Relaxed structures from a DFT study of N on O's site next to N on O's site in InGaZnO4 (P2/m); Ga and Zn ordered in rows

They can include metastable forms, forms that only their symmetry keeps from distorting, and reference structures, such as a clean host or a free molecule. Many lattices were held, and may come from another functional. Learned potentials proposed many of the starting structures, and made any amorphous part.

A supercell with the defect (12 Ga, 12 In, 2 N, 46 O and 12 Zn atoms, charge +3, net moment 1 μB), relaxed in r2SCAN:
84
Lattice="1.6403 4.7527 -8.5799 1.5974 -6.6892 -8.6074 -9.9304 5.6838 -0.0275" pbc="T T T"
Ga -1.737 0.928 -17.109
O -0.119 -0.09 -16.967
O -5.007 2.88 -16.899
O -6.624 3.921 -15.086
O -1.726 0.887 -15.045
Zn -0.015 -0.047 -14.679
Ga -5.041 2.859 -14.743
O -3.318 -0.115 -12.85
O -5.122 2.814 -12.754
O 0.029 -0.031 -12.706
O -1.749 2.811 -12.7
O -6.658 5.699 -12.655
O 1.699 -2.804 -12.631
In -4.922 0.842 -11.838
In -1.697 0.884 -11.751
In -0.052 -1.941 -11.654
In 1.595 0.95 -11.603
In -6.679 3.826 -11.596
In -3.361 3.75 -11.589
O -0.051 -3.899 -10.696
O -3.399 1.797 -10.684
O -1.699 -0.969 -10.629
O -0.076 1.869 -10.583
O -5.039 4.672 -10.581
O -6.727 7.582 -10.568
O 1.601 -0.956 -10.469
O -5.029 -0.937 -10.539
O -1.678 4.675 -10.469
N -7.309 1.438 -10.283
N -7.691 1.127 -9.217
Zn -0.193 -3.765 -8.759
Zn 1.614 4.628 -8.773
Zn -3.262 1.883 -8.706
Ga -0.029 1.877 -8.724
Ga -5.023 -0.962 -8.604
Zn -1.699 -0.956 -8.65
Ga -8.312 4.72 -8.568
Zn -4.934 4.765 -8.607
Zn -6.661 7.608 -8.598
O -6.655 3.764 -8.499
Ga -1.684 4.703 -8.543
O -3.419 -1.928 -8.374
O -4.964 0.931 -8.424
O 0.013 -1.904 -8.287
O 1.525 0.945 -8.276
O -0.045 3.698 -8.284
O -3.282 3.782 -8.265
O -1.565 0.996 -8.202
O -4.957 6.689 -8.248
Ga -6.341 2.041 -8.079
O 0.145 -3.862 -6.544
O -8.296 4.673 -6.492
O -5.082 -0.972 -6.446
O -1.62 -0.974 -6.372
O -4.94 4.738 -6.356
O -1.705 4.704 -6.423
O -6.719 1.844 -6.291
O -3.324 1.903 -6.349
O -6.573 7.661 -6.306
Ga 0.005 -1.938 -6.172
Ga -1.711 0.917 -6.174
Ga -4.944 6.646 -6.173
Zn -3.357 -1.919 -6.095
Ga -3.311 3.777 -6.087
Zn 0.017 3.835 -6.063
Zn -8.287 6.634 -6.107
Ga -8.316 0.919 -5.896
Zn -4.895 0.867 -5.86
O -0.104 1.862 -5.95
Zn -6.635 3.893 -5.857
O -0.002 -1.967 -4.244
O -1.912 0.83 -4.23
O -3.323 3.771 -4.151
O -8.21 6.628 -4.076
O -5.029 0.937 -3.955
O -6.615 3.785 -3.955
In -0.173 1.807 -3.553
In -1.729 -1.014 -3.147
In -3.365 1.864 -2.962
In -8.309 4.734 -3.015
In -4.943 4.731 -2.983
In -6.642 1.899 -2.895
O -0.123 -0.033 -2.137
O -4.968 2.855 -1.85

A supercell with the defect (12 Ga, 12 In, 2 N, 46 O and 12 Zn atoms, charge +3, net moment 1 μB), relaxed in HSE06:
84
Lattice="1.6403 4.7527 -8.5799 1.5974 -6.6892 -8.6074 -9.9304 5.6838 -0.0275" pbc="T T T"
Ga -1.746 0.926 -17.116
O -0.133 -0.094 -16.974
O -4.998 2.881 -16.9
O -6.615 3.915 -15.054
O -1.731 0.887 -15.046
Zn -0.021 -0.049 -14.669
Ga -5.032 2.859 -14.734
O -3.309 -0.114 -12.846
O 0.028 -0.031 -12.689
O -5.121 2.807 -12.741
O -1.744 2.81 -12.682
O -6.661 5.713 -12.665
O 1.695 -2.81 -12.616
In -4.909 0.837 -11.851
In -1.693 0.885 -11.743
In -0.051 -1.939 -11.65
In 1.596 0.955 -11.603
In -3.361 3.75 -11.584
In -6.679 3.844 -11.63
O -0.061 -3.895 -10.706
O -3.399 1.797 -10.696
O -1.699 -0.971 -10.637
O -0.069 1.871 -10.583
O -5.048 4.674 -10.6
O -6.72 7.586 -10.586
O 1.615 -0.956 -10.476
O -5.024 -0.937 -10.55
O -1.679 4.679 -10.476
N -7.326 1.44 -10.263
N -7.693 1.123 -9.203
Zn -0.225 -3.749 -8.77
Zn 1.614 4.588 -8.792
Zn -1.7 -0.954 -8.65
Zn -3.263 1.884 -8.713
Ga -0.032 1.871 -8.729
Ga -5.022 -0.964 -8.618
Ga -8.311 4.718 -8.576
Ga -1.692 4.703 -8.552
Zn -4.935 4.764 -8.621
Zn -6.656 7.607 -8.611
O -6.655 3.76 -8.473
O -3.427 -1.933 -8.385
O -4.967 0.926 -8.419
O 0.019 -1.898 -8.291
O 1.522 0.943 -8.288
O -0.056 3.691 -8.294
O -3.28 3.784 -8.279
O -4.954 6.689 -8.25
O -1.563 1 -8.204
Ga -6.336 2.039 -8.078
O 0.144 -3.854 -6.527
O -8.305 4.677 -6.485
O -5.082 -0.977 -6.434
O -1.615 -0.968 -6.367
O -1.712 4.702 -6.423
O -6.724 1.837 -6.302
O -3.314 1.91 -6.334
O -4.928 4.745 -6.346
O -6.563 7.665 -6.295
Ga 0.006 -1.933 -6.162
Ga -1.706 0.921 -6.167
Ga -4.938 6.647 -6.169
Zn -3.355 -1.921 -6.084
Ga -3.309 3.78 -6.076
Zn 0.01 3.833 -6.057
Zn -8.286 6.638 -6.101
Ga -8.319 0.92 -5.902
Zn -4.894 0.866 -5.857
O -0.106 1.859 -5.947
Zn -6.635 3.894 -5.864
O -0.007 -1.965 -4.239
O -1.903 0.832 -4.221
O -3.322 3.774 -4.144
O -8.211 6.639 -4.061
O -6.611 3.789 -3.956
O -5.026 0.934 -3.947
In -0.173 1.807 -3.547
In -1.728 -1.011 -3.144
In -3.364 1.865 -2.969
In -8.304 4.735 -3.029
In -4.939 4.73 -2.986
In -6.638 1.903 -2.903
O -0.114 -0.041 -2.152
O -4.969 2.854 -1.859

A supercell with the defect (12 Ga, 12 In, 2 N, 46 O and 12 Zn atoms, charge +3, net moment 1 μB), relaxed in PBEsol:
84
Lattice="1.6403 4.7527 -8.5799 1.5974 -6.6892 -8.6074 -9.9304 5.6838 -0.0275" pbc="T T T"
Ga -1.742 0.929 -17.109
O -0.12 -0.087 -16.959
O -5.007 2.879 -16.897
O -6.628 3.92 -15.096
O -1.728 0.89 -15.043
Zn -0.019 -0.049 -14.678
Ga -5.039 2.86 -14.744
O -3.322 -0.115 -12.846
O -5.117 2.815 -12.754
O 0.025 -0.031 -12.707
O -1.747 2.812 -12.7
O -6.658 5.692 -12.653
O 1.695 -2.803 -12.636
In -4.925 0.845 -11.833
In -0.054 -1.941 -11.654
In -1.698 0.885 -11.748
In 1.595 0.947 -11.605
In -6.679 3.817 -11.588
In -3.361 3.75 -11.589
O -0.05 -3.899 -10.688
O -3.396 1.799 -10.68
O -1.7 -0.969 -10.626
O -0.075 1.868 -10.583
O -5.036 4.672 -10.578
O -6.727 7.579 -10.567
O 1.597 -0.957 -10.47
O -5.031 -0.938 -10.54
O -1.678 4.677 -10.47
N -7.315 1.434 -10.315
N -7.674 1.125 -9.234
Zn -0.193 -3.768 -8.755
Zn -3.26 1.887 -8.705
Ga -0.026 1.878 -8.724
Ga -5.023 -0.959 -8.604
Zn -1.697 -0.955 -8.648
Ga -8.312 4.716 -8.57
Zn -4.935 4.763 -8.606
Zn -6.662 7.609 -8.6
O -6.651 3.76 -8.51
Ga -1.685 4.704 -8.545
O -3.417 -1.925 -8.371
O -4.962 0.936 -8.428
O 0.01 -1.907 -8.282
O 1.527 0.945 -8.271
O -0.041 3.699 -8.279
O -3.283 3.783 -8.261
O -1.566 0.997 -8.204
O -4.961 6.686 -8.246
Ga -6.345 2.039 -8.078
O 0.142 -3.866 -6.547
O -8.293 4.672 -6.494
O -5.079 -0.968 -6.448
O -1.623 -0.973 -6.376
O -3.325 1.901 -6.353
O -4.946 4.736 -6.359
O -1.705 4.704 -6.424
O -6.721 1.843 -6.287
O -6.578 7.661 -6.311
Ga 0.004 -1.938 -6.169
Ga -1.708 0.918 -6.172
Ga -4.947 6.647 -6.17
Zn -3.357 -1.918 -6.093
Ga -3.312 3.777 -6.085
Zn 0.014 3.835 -6.063
Zn -8.287 6.632 -6.107
Ga -8.321 0.914 -5.894
Zn -4.896 0.869 -5.86
O -0.1 1.863 -5.945
Zn -6.637 3.89 -5.855
O -0.003 -1.966 -4.241
O -1.912 0.83 -4.227
O -3.323 3.77 -4.148
O -8.209 6.622 -4.082
O -5.026 0.938 -3.956
O -6.615 3.782 -3.956
In -0.171 1.806 -3.554
In -1.727 -1.015 -3.142
In -3.364 1.866 -2.959
In -8.309 4.732 -3.013
In -4.944 4.732 -2.982
In -6.642 1.896 -2.897
O -0.122 -0.033 -2.131
O -4.971 2.855 -1.85
Zn -0.025 -0.113 -0.189

A supercell with the defect (12 Ga, 12 In, 2 N, 46 O and 12 Zn atoms, charge +3, net moment 1 μB), relaxed in RPBE:
84
Lattice="1.6403 4.7527 -8.5799 1.5974 -6.6892 -8.6074 -9.9304 5.6838 -0.0275" pbc="T T T"
Ga -1.729 0.931 -17.104
O -0.101 -0.088 -16.969
O -5.019 2.889 -16.911
O -6.626 3.935 -15.116
O -1.72 0.887 -15.034
Zn -0.001 -0.043 -14.685
Ga -5.048 2.865 -14.735
O -3.33 -0.121 -12.847
O 0.028 -0.03 -12.715
O -5.131 2.82 -12.748
O -1.756 2.809 -12.71
O 1.712 -2.801 -12.635
O -6.653 5.679 -12.636
In -4.938 0.85 -11.823
In -1.701 0.882 -11.757
In -0.055 -1.946 -11.667
In 1.591 0.945 -11.604
In -3.363 3.748 -11.593
In -6.681 3.802 -11.541
O -0.034 -3.909 -10.699
O -3.4 1.794 -10.68
O -1.697 -0.97 -10.63
O -0.083 1.871 -10.584
O -5.026 4.668 -10.564
O -6.739 7.577 -10.555
O 1.577 -0.955 -10.471
O -5.036 -0.937 -10.537
O -1.675 4.669 -10.473
N -7.291 1.435 -10.304
N -7.698 1.135 -9.231
Zn -0.13 -3.807 -8.755
Zn -1.691 -0.964 -8.655
Zn -3.258 1.883 -8.706
Ga -0.024 1.886 -8.723
Ga -5.03 -0.958 -8.602
O -6.661 3.756 -8.56
Zn -4.937 4.767 -8.591
Zn -6.669 7.618 -8.587
Ga 1.61 -0.967 -8.545
Ga -1.681 4.704 -8.548
O -3.418 -1.92 -8.374
O -4.973 0.939 -8.449
O 0.012 -1.925 -8.294
O 1.526 0.944 -8.272
O -0.037 3.707 -8.278
O -3.279 3.785 -8.265
O -4.959 6.697 -8.253
O -1.56 0.99 -8.213
Ga -6.348 2.046 -8.075
O 0.16 -3.874 -6.556
O -8.288 4.665 -6.497
O -5.088 -0.965 -6.445
O -1.617 -0.98 -6.372
O -3.329 1.901 -6.371
O -4.95 4.734 -6.364
O -1.703 4.704 -6.408
O -6.714 1.854 -6.276
O -6.58 7.667 -6.303
Ga 0.008 -1.947 -6.172
Ga -1.71 0.915 -6.182
Ga -4.947 6.65 -6.167
Zn -3.359 -1.913 -6.103
Ga -3.31 3.776 -6.086
Zn 0.027 3.842 -6.062
Zn -8.287 6.628 -6.11
O -0.102 1.865 -5.954
Ga -8.309 0.915 -5.876
Zn -4.896 0.875 -5.857
Zn -6.635 3.892 -5.839
O 0.004 -1.969 -4.243
O -1.931 0.827 -4.24
O -3.329 3.763 -4.15
O -8.211 6.614 -4.085
O -5.036 0.942 -3.952
O -6.621 3.777 -3.941
In -0.176 1.803 -3.563
In -1.729 -1.019 -3.154
In -3.366 1.862 -2.951
In -8.316 4.733 -2.996
In -4.948 4.732 -2.975
In -6.647 1.894 -2.875
O -0.136 -0.016 -2.133
O -4.965 2.856 -1.843
Zn -0.036 -0.062 -0.179
